Relaxed crystal structures

BiCo2GaO5 (Aem2), relaxed in r2SCAN+U+rVV10:
{"group": "Aem2", "cell": {"a": 6.82, "b": 7.633, "c": 7.938}, "sites": [["Bi", "4c", 0.0064, 0.25, 0], ["Co", "8d", 0.2896, 0.0007, 0.2706], ["Ga", "4c", 0.495, 0.25, 0.5253], ["O", "4a", 0, 0, 0.3338], ["O", "4c", 0.3018, 0.25, 0.3562], ["O", "4c", 0.3174, 0.25, 0.7055], ["O", "8d", 0.3134, 0.0749, 0.0267]]}

BiCo2GaO5 (Pca21), relaxed in r2SCAN+U+rVV10:
{"group": "Pca2_1", "cell": {"a": 5.526, "b": 16.034, "c": 5.253}, "sites": [["Bi", "4a", 0.4689, 0.0807, 0.45], ["Ga", "4a", 0.5713, 0.244, -0.0551], ["Co", "4a", 0.0716, 0.3482, -0.0438], ["Co", "4a", 0.5793, 0.4468, -0.0341], ["O", "4a", 0.2636, 0.001, 0.1728], ["O", "4a", 0.4245, 0.1501, 0.8611], ["O", "4a", 0.6284, 0.2639, 0.2899], ["O", "4a", 0.0889, 0.3443, 0.34], ["O", "4a", 0.584, 0.4523, 0.3432]]}

BiCo2GaO5 (Pca21), relaxed in r2SCAN+U+rVV10:
{"group": "Pca2_1", "cell": {"a": 6.045, "b": 15.746, "c": 5.347}, "sites": [["Bi", "4a", 0.4406, 0.0927, 0.55], ["Ga", "4a", 0.3493, 0.2747, 0.1035], ["Co", "4a", 0.6375, 0.3408, 0.5714], ["Co", "4a", 0.1457, 0.4719, 0.2577], ["O", "4a", 0.3448, 0.0335, 0.202], ["O", "4a", 0.2696, 0.1914, 0.8693], ["O", "4a", 0.1458, 0.3454, 0.2872], ["O", "4a", 0.6216, 0.2875, 0.2455], ["O", "4a", 0.3673, 0.5333, 0.0686]]}

BiCo2GaO5 (P21/c), relaxed in r2SCAN+U+rVV10:
{"group": "P2_1/c", "cell": {"a": 5.424, "b": 5.31, "c": 16.3, "beta": 91.57}, "sites": [["Bi", "4e", 0.1997, 0.2533, 0.0033], ["Ga", "4e", 0.2984, 0.7603, 0.1521], ["Co", "4e", 0.6835, 0.2575, 0.148], ["Co", "4e", 0.8053, 0.7623, 0.2499], ["O", "4e", 0.0893, 0.9047, 0.0759], ["O", "4e", 0.8788, 0.3922, 0.0618], ["O", "4e", 0.3456, 0.4145, 0.1519], ["O", "4e", 0.6121, 0.8933, 0.1547], ["O", "4e", 0.8459, 0.3796, 0.2516]]}

BiCo2GaO5 (P-1), relaxed in r2SCAN+U+rVV10:
{"group": "P-1", "cell": {"a": 5.895, "b": 6.122, "c": 14.008, "alpha": 82.75, "beta": 88.78, "gamma": 120.97}, "sites": [["Ga", "1a", 0, 0, 0], ["Ga", "1d", 0.5, 0, 0], ["Co", "1c", 0, 0.5, 0], ["Co", "1e", 0.5, 0.5, 0], ["Co", "2i", 0.2728, 0.0899, 0.177], ["Co", "2i", 0.7964, 0.0942, 0.1759], ["Co", "2i", 0.7968, 0.6055, 0.1784], ["Ga", "2i", 0.2766, 0.541, 0.3014], ["Bi", "2i", 0.5642, 0.144, 0.3724], ["Bi", "2i", 0.829, 0.7397, 0.4219], ["O", "2i", 0.1347, 0.2767, 0.0802], ["O", "2i", 0.639, 0.2761, 0.0853], ["O", "2i", 0.1419, 0.8156, 0.081], ["O", "2i", 0.6531, 0.8167, 0.078], ["O", "2i", 0.9133, 0.8884, 0.2622], ["O", "2i", 0.441, 0.3793, 0.2591], ["O", "2i", 0.9223, 0.3907, 0.2735], ["O", "2i", 0.4323, 0.9026, 0.2638], ["O", "2i", 0.3969, 0.583, 0.4245], ["O", "2i", 0.1536, 0.9296, 0.5471]]}

BiCo2GaO5 (P1), relaxed in r2SCAN+U+rVV10:
{"group": "P1", "cell": {"a": 6.021, "b": 6.026, "c": 27.808, "alpha": 92.41, "beta": 83.36, "gamma": 120.11}, "sites": [["Bi", "1a", 0.229, 0.114, 0.657], ["Bi", "1a", 0.9193, 0.4214, 0.7006], ["Bi", "1a", 0.5498, 0.7712, 0.6889], ["Bi", "1a", -0.1257, -0.1925, 0.8037], ["Bi", "1a", 0.5447, 0.1451, 0.8259], ["Bi", "1a", 0.1801, 0.4314, 0.8736], ["Bi", "1a", -0.1303, -0.1975, 0.9403], ["Bi", "1a", 0.585, 0.1578, 0.9843], ["Ga", "1a", 0.0549, 0.1589, 0.058], ["Ga", "1a", 0.5476, 0.6524, 0.0603], ["Ga", "1a", 0.0562, 0.6491, 0.0569], ["Ga", "1a", 0.8437, 0.8137, 0.1438], ["Ga", "1a", 0.6232, 0.4635, 0.2266], ["Ga", "1a", 0.1351, -0.0247, 0.2267], ["Ga", "1a", 0.746, 0.1222, 0.5798], ["Ga", "1a", 0.236, 0.604, 0.5791], ["Co", "1a", 0.5196, 0.1497, 0.1189], ["Co", "1a", 0.1629, 0.4742, 0.1687], ["Co", "1a", 0.6233, -0.0251, 0.2268], ["Co", "1a", 0.4022, 0.1349, 0.3171], ["Co", "1a", 0.9076, 0.1444, 0.312], ["Co", "1a", 0.3962, 0.6329, 0.312], ["Co", "1a", 0.9076, 0.6312, 0.3145], ["Co", "1a", 0.6855, 0.7927, 0.4032], ["Co", "1a", 0.1861, 0.7921, 0.4031], ["Co", "1a", 0.6862, 0.2924, 0.403], ["Co", "1a", 0.1858, 0.2928, 0.4033], ["Co", "1a", -0.0326, 0.4501, 0.4908], ["Co", "1a", 0.4652, 0.4436, 0.4937], ["Co", "1a", -0.0276, -0.0471, 0.4934], ["Co", "1a", 0.4635, -0.0449, 0.4927], ["Co", "1a", 0.7543, 0.618, 0.5801], ["O", "1a", -0.079, -0.1687, 0.0167], ["O", "1a", 0.405, -0.1927, 0.0214], ["O", "1a", -0.0875, 0.3228, 0.0221], ["O", "1a", 0.4041, 0.3402, 0.0209], ["O", "1a", 0.1975, 0.4825, 0.0949], ["O", "1a", 0.7198, 0.5228, 0.0973], ["O", "1a", 0.1629, -0.0354, 0.0965], ["O", "1a", 0.7172, -0.0358, 0.0986], ["O", "1a", 0.474, 0.1492, 0.1904], ["O", "1a", -0.0219, 0.1062, 0.1873], ["O", "1a", 0.5192, 0.6475, 0.1873], ["O", "1a", -0.0327, 0.658, 0.1885], ["O", "1a", 0.7697, 0.7991, 0.2708], ["O", "1a", 0.2591, 0.8251, 0.2724], ["O", "1a", 0.7426, 0.3087, 0.2723], ["O", "1a", 0.2735, 0.2953, 0.2705], ["O", "1a", 0.0461, 0.4622, 0.3602], ["O", "1a", 0.5437, 0.4649, 0.3612], ["O", "1a", 0.042, -0.0368, 0.3612], ["O", "1a", 0.5459, -0.0388, 0.3606], ["O", "1a", 0.3236, 0.1225, 0.4501], ["O", "1a", 0.8255, 0.1189, 0.4495], ["O", "1a", 0.3291, 0.6211, 0.45], ["O", "1a", 0.822, 0.6244, 0.45], ["O", "1a", 0.6031, 0.7952, 0.5411], ["O", "1a", 0.1072, 0.7611, 0.5378], ["O", "1a", 0.6256, 0.279, 0.5376], ["O", "1a", 0.093, 0.2887, 0.5405], ["O", "1a", 0.8893, 0.4361, 0.6196], ["O", "1a", 0.4022, 0.4794, 0.6196], ["O", "1a", 0.8479, 0.9526, 0.6268], ["O", "1a", 0.3912, 0.9129, 0.62], ["O", "1a", 0.8888, 0.7499, 0.7092], ["O", "1a", 0.5387, 0.1312, 0.7084], ["O", "1a", 0.5667, -0.1808, 0.7795], ["O", "1a", -0.1376, 0.4341, 0.7813], ["O", "1a", -0.2083, 0.0924, 0.8636], ["O", "1a", 0.6489, 0.5418, 0.8606], ["O", "1a", 0.0906, 0.6247, 0.9286], ["O", "1a", 0.1983, 0.1485, 0.912]]}

BiGaO3 (Pbcm), relaxed in r2SCAN+U+rVV10:
{"group": "Pbcm", "cell": {"a": 5.129, "b": 5.465, "c": 10.163}, "sites": [["Bi", "4c", 0.2092, 0.25, 0], ["Ga", "4d", 0.298, 0.7903, 0.25], ["O", "8e", 0.1088, 0.9015, 0.1076], ["O", "4d", 0.3943, 0.4676, 0.25]]}

BiCo2GaO5 (Cmcm), relaxed in r2SCAN+U+rVV10:
{"group": "Cmcm", "cell": {"a": 3.14, "b": 10.038, "c": 12.564}, "sites": [["Bi", "4c", 0, 0.4667, 0.25], ["Co", "8f", 0, 0.2721, 0.6013], ["Ga", "4a", 0, 0, 0], ["O", "4c", 0, 0.8097, 0.25], ["O", "8f", 0, 0.0965, 0.1272], ["O", "8f", 0, 0.3747, 0.0542]]}

BiCo2GaO5 (P21/c), relaxed in r2SCAN+U+rVV10:
{"group": "P2_1/c", "cell": {"a": 5.268, "b": 12.751, "c": 6.202, "beta": 106.2}, "sites": [["Bi", "4e", 0.9348, 0.2316, 0.2384], ["Co", "2a", 0, 0, 0], ["Co", "2c", 0, 0, 0.5], ["Ga", "4e", 0.5393, 0.5997, 0.1313], ["Co", "4e", 0.5529, 0.6089, 0.6428], ["O", "4e", 0.6091, 0.2431, 0.4076], ["O", "4e", 0.2086, 0.1288, 0.0671], ["O", "4e", 0.1987, 0.1331, 0.5352], ["O", "4e", 0.7325, 0.067, 0.1946], ["O", "4e", 0.691, 0.047, 0.6692]]}

BiCo2GaO5 (Pbca), relaxed in r2SCAN+U+rVV10:
{"group": "Pbca", "cell": {"a": 32.131, "b": 5.52, "c": 5.239}, "sites": [["Bi", "8c", 0.0402, 0.4692, 0.2667], ["Ga", "8c", 0.1219, 0.571, 0.7714], ["Co", "8c", 0.1742, 0.0715, 0.7825], ["Co", "8c", 0.2234, 0.5791, 0.7918], ["O", "8c", -0.0001, 0.2472, 1.0031], ["O", "8c", 0.0748, 0.4268, 0.688], ["O", "8c", 0.1319, 0.6277, 0.1175], ["O", "8c", 0.1721, 0.0886, 0.1669], ["O", "8c", 0.2262, 0.5837, 0.1699]]}

BiGaO3 (Pca21), relaxed in r2SCAN+U+rVV10:
{"group": "Pca2_1", "cell": {"a": 5.34, "b": 9.85, "c": 5.185}, "sites": [["Bi", "4a", 0.4821, 0.1328, 0.45], ["Ga", "4a", 0.5596, 0.4073, 0.9457], ["O", "4a", 0.2545, 0.0009, 0.1849], ["O", "4a", 0.4613, 0.2378, 0.8997], ["O", "4a", 0.6297, 0.4536, 0.2919]]}

BiCo2GaO5 (Pca21), relaxed in r2SCAN+U+rVV10:
{"group": "Pca2_1", "cell": {"a": 5.473, "b": 32.413, "c": 5.235}, "sites": [["Bi", "4a", 0.9739, 0.1101, 0.4514], ["Bi", "4a", 0.4731, 0.19, 0.45], ["Ga", "4a", 0.0621, 0.0272, 0.9262], ["Ga", "4a", 0.5703, 0.2711, 0.9504], ["Co", "4a", 0.0705, 0.3231, 0.9628], ["Co", "4a", 0.5791, 0.3725, 0.9681], ["Co", "4a", 0.082, 0.4246, 0.9709], ["Co", "4a", 0.5822, 0.4742, 0.9703], ["O", "4a", 0.1341, 0.0137, 0.2702], ["O", "4a", 0.9524, 0.078, 0.8803], ["O", "4a", 0.261, 0.1504, 0.1745], ["O", "4a", 0.7605, 0.1497, 0.1778], ["O", "4a", 0.4268, 0.2243, 0.8652], ["O", "4a", 0.626, 0.2808, 0.2965], ["O", "4a", 0.087, 0.3213, 0.3464], ["O", "4a", 0.5824, 0.3746, 0.3467], ["O", "4a", 0.0798, 0.4235, 0.349], ["O", "4a", 0.5796, 0.4751, 0.3483]]}

BiCo2GaO5 (Pca21), relaxed in HSE06+D3:
{"group": "Pca2_1", "cell": {"a": 5.504, "b": 15.957, "c": 5.23}, "sites": [["Bi", "4a", 0.4664, 0.0808, 0.45], ["Ga", "4a", 0.5709, 0.244, -0.0583], ["Co", "4a", 0.0717, 0.348, -0.0475], ["Co", "4a", 0.5798, 0.4471, -0.0379], ["O", "4a", 0.2664, 0.0018, 0.1697], ["O", "4a", 0.4196, 0.1512, 0.8549], ["O", "4a", 0.6281, 0.2636, 0.2871], ["O", "4a", 0.0891, 0.3448, 0.3361], ["O", "4a", 0.5838, 0.4521, 0.3397]]}

BiCo2GaO5 (Cmcm), relaxed in HSE06+D3:
{"group": "Cmcm", "cell": {"a": 3.114, "b": 9.93, "c": 12.532}, "sites": [["Bi", "4c", 0, 0.4693, 0.25], ["Co", "8f", 0, 0.2717, 0.602], ["Ga", "4a", 0, 0, 0], ["O", "4c", 0, 0.8091, 0.25], ["O", "8f", 0, 0.0934, 0.1288], ["O", "8f", 0, 0.3727, 0.0524]]}

BiCo2GaO5 (P21/c), relaxed in r2SCAN+U+rVV10:
{"group": "P2_1/c", "cell": {"a": 9.286, "b": 9.348, "c": 5.439, "beta": 93.62}, "sites": [["Bi", "4e", 0.0352, 0.1418, 0.3004], ["Co", "4e", 0.2776, 0.6775, 0.8244], ["Co", "4e", 0.2927, 0.0172, 0.8175], ["Ga", "4e", 0.4226, 0.1569, 0.3187], ["O", "4e", 0.0902, 0.0429, 0.7052], ["O", "4e", 0.1154, 0.7331, 0.5001], ["O", "4e", 0.329, 0.0043, 0.1726], ["O", "4e", 0.365, 0.1845, 0.6336], ["O", "4e", 0.3781, 0.6536, 0.167]]}

BiCo2GaO5 (P21/c), relaxed in HSE06+D3:
{"group": "P2_1/c", "cell": {"a": 9.238, "b": 9.312, "c": 5.419, "beta": 93.49}, "sites": [["Bi", "4e", 0.0345, 0.1426, 0.3041], ["Co", "4e", 0.2789, 0.6775, 0.8238], ["Co", "4e", 0.292, 0.0167, 0.8181], ["Ga", "4e", 0.4216, 0.1569, 0.3191], ["O", "4e", 0.0898, 0.0415, 0.704], ["O", "4e", 0.1149, 0.7342, 0.4955], ["O", "4e", 0.328, 0.0044, 0.1724], ["O", "4e", 0.365, 0.1837, 0.6353], ["O", "4e", 0.3785, 0.6535, 0.1672]]}
